Relaxed crystal structures

Ti2Co5GaB2 (P4/mbm), relaxed in r2SCAN:
{"group": "P4/mbm", "cell": {"a": 8.467, "c": 2.913}, "sites": [["Ti", "4g", 0.1754, 0.6754, 0], ["Co", "2c", 0, 0.5, 0.5], ["Co", "8j", 0.0701, 0.2203, 0.5], ["Ga", "2a", 0, 0, 0], ["B", "4g", 0.3791, 0.8791, 0]]}
